Relaxed crystal structures

ScAl3 (P63/mmc), relaxed in r2SCAN:
{"group": "P6_3/mmc", "cell": {"a": 5.848, "c": 4.637}, "sites": [["Sc", "2c", "1/3", "2/3", 0.25], ["Al", "6h", 0.8427, 0.6854, 0.25]]}
